Relaxed structures: P-3m1 SiTe2(01-11) on Pm-3m Sr3SnO(110)

4 cells of SiTe2(01-11) on 3 of Sr3SnO(110), with [2-1-10] along [1-10]; the film is strained by +2.2% and −4.2% in the plane and +1.9% along its normal. The learned potential PET-MAD placed the film on the substrate, for up to three pairs of terminations. DFT then relaxed up to 6 Å on each side of the interface, with the rest of the substrate held and the rest of the film rigid, and the same atoms of each slab alone.

The interface (12 O, 16 Si, 12 Sn, 36 Sr and 32 Te atoms), relaxed in r2SCAN+rVV10:
108
Lattice="0 7.2564 0 -15.3932 0 0 0 0 40.32" pbc="T T F"
Sr -12.83 2.227 6.982
Sr -7.699 2.227 6.982
Sr -2.568 2.227 6.982
Sr -10.264 7.122 8.323
Sr -5.133 7.122 8.323
Sr -0.002 7.122 8.323
O -12.831 0.232 8.4
O -7.7 0.232 8.4
O -2.569 0.232 8.4
Sn -10.263 3.518 8.519
Sn -5.132 3.518 8.519
Sn -0.001 3.518 8.519
Sr -12.827 5.327 9.999
Sr -7.696 5.327 9.999
Sr -2.565 5.327 9.999
Sr -12.829 1.677 10.396
Sr -7.697 1.677 10.396
Sr -2.566 1.677 10.396
O -12.83 3.621 12.05
O -7.699 3.621 12.05
O -2.568 3.621 12.05
Sn -10.263 7.2 12.035
Sn -5.132 7.2 12.035
Sn -0.001 7.2 12.035
Sr -10.263 3.67 12.054
Sr -5.132 3.67 12.054
Sr -0.001 3.67 12.054
Sr -12.828 1.814 13.85
Sr -7.697 1.814 13.85
Sr -2.566 1.814 13.85
Sr -12.828 5.442 13.85
Sr -7.697 5.442 13.85
Sr -2.566 5.442 13.85
Sn -5.117 3.582 15.53
Sr -5.133 0.003 15.587
O -2.574 0.007 15.571
Sr -15.375 0.067 15.634
Sn -0.042 3.609 15.552
O -12.822 7.22 15.575
O -7.699 7.241 15.589
Sn -10.256 3.62 15.678
Sr -10.285 7.254 15.662
Sr -12.982 5.251 17.412
Sr -2.604 5.305 17.358
Sr -7.499 5.225 17.541
Sr -7.675 1.668 17.613
Sr -2.633 1.805 17.6
Sr -12.759 1.833 17.934
Sn -5.096 7.139 18.944
Sn -10.278 6.702 19.014
Sn -0.021 7.133 18.952
O -7.414 3.47 19.157
O -2.65 3.793 19.237
O -13.319 3.771 19.264
Sr -0.234 3.271 19.842
Sr -5.1 3.287 19.946
Sr -9.43 3.623 20.313
Sr -2.566 5.947 20.705
Sr -12.984 5.602 20.85
Sr -6.969 6.737 21.618
Te -9.885 0.721 21.671
Te -1.686 1.403 22.706
Te -0.431 4.893 22.937
Te -4.44 4.895 23.211
Te -8.155 4.21 23.283
Te -12.268 3.652 23.39
Si -11.28 1.358 23.732
Te -5.569 1.541 23.68
Si -3.569 0.053 23.84
Si -2.309 3.583 23.88
Si -10.356 5.335 23.915
Te -13.213 7.107 23.895
Te -10.335 1.478 26.088
Te -2.687 6.935 26.174
Te -2.593 3.262 26.364
Te -10.398 5.109 26.463
Si -4.746 1.469 26.823
Si -12.354 3.28 26.845
Si -4.668 5.09 26.825
Si -12.386 6.882 26.78
Te -14.293 1.459 26.956
Te -6.64 3.3 27.015
Te -14.319 5.065 26.963
Te -6.634 6.888 26.991
Te -4.239 1.445 29.416
Te -11.935 3.259 29.416
Te -4.239 5.073 29.416
Te -11.935 6.887 29.416
Si -13.869 1.441 29.688
Si -6.172 3.255 29.688
Si -13.869 5.069 29.688
Si -6.172 6.883 29.688
Te -8.212 1.423 29.888
Te -0.515 3.238 29.888
Te -8.212 5.052 29.888
Te -0.515 6.866 29.888
Si -7.846 1.373 32.423
Te -13.464 1.454 32.413
Si -0.149 3.187 32.423
Te -5.767 3.268 32.413
Si -7.846 5.001 32.423
Te -13.464 5.082 32.413
Si -0.149 6.815 32.423
Te -5.767 6.896 32.413
Te -1.703 1.359 33.356
Te -9.4 3.173 33.356
Te -1.703 4.987 33.356
Te -9.4 6.801 33.356

The strained slab of P-3m1 SiTe2(01-11) alone (16 Si and 32 Te atoms), relaxed in r2SCAN+rVV10:
48
Lattice="0 7.2564 0 -15.3932 0 0 0 0 25.6" pbc="T T F"
Te -8.982 1.871 7.148
Te -1.435 1.546 7.888
Te -8.442 4.434 7.986
Te -4.103 5.116 8.042
Te -12.134 6.846 8.082
Te -12.547 3.233 8.569
Te -0.182 5.273 8.617
Si -3.225 0.083 8.901
Si -10.747 1.504 8.876
Si -2.099 3.796 8.896
Si -10.743 4.95 8.938
Te -5.299 1.477 9.11
Te -10.174 1.514 11.33
Te -2.572 3.36 11.421
Te -10.231 5.171 11.388
Te -2.609 7.025 11.367
Si -4.614 1.57 11.699
Si -12.266 3.339 11.817
Si -4.499 5.191 11.882
Si -12.254 6.971 11.858
Te -14.199 1.525 11.956
Te -6.484 3.418 11.966
Te -14.219 5.158 12.006
Te -6.489 6.982 12.005
Te -4.099 1.548 14.431
Te -11.795 3.362 14.431
Te -4.099 5.176 14.431
Te -11.795 6.99 14.431
Si -13.729 1.544 14.704
Si -6.033 3.359 14.704
Si -13.729 5.173 14.704
Si -6.033 6.987 14.704
Te -8.072 1.527 14.904
Te -0.375 3.341 14.904
Te -8.072 5.155 14.904
Te -0.375 6.969 14.904
Si -7.706 1.476 17.439
Te -13.324 1.557 17.429
Si -0.009 3.29 17.439
Te -5.627 3.371 17.429
Si -7.706 5.104 17.439
Te -13.324 5.185 17.429
Si -0.009 6.918 17.439
Te -5.627 6.999 17.429
Te -1.563 1.462 18.372
Te -9.26 3.276 18.372
Te -1.563 5.09 18.372
Te -9.26 6.904 18.372
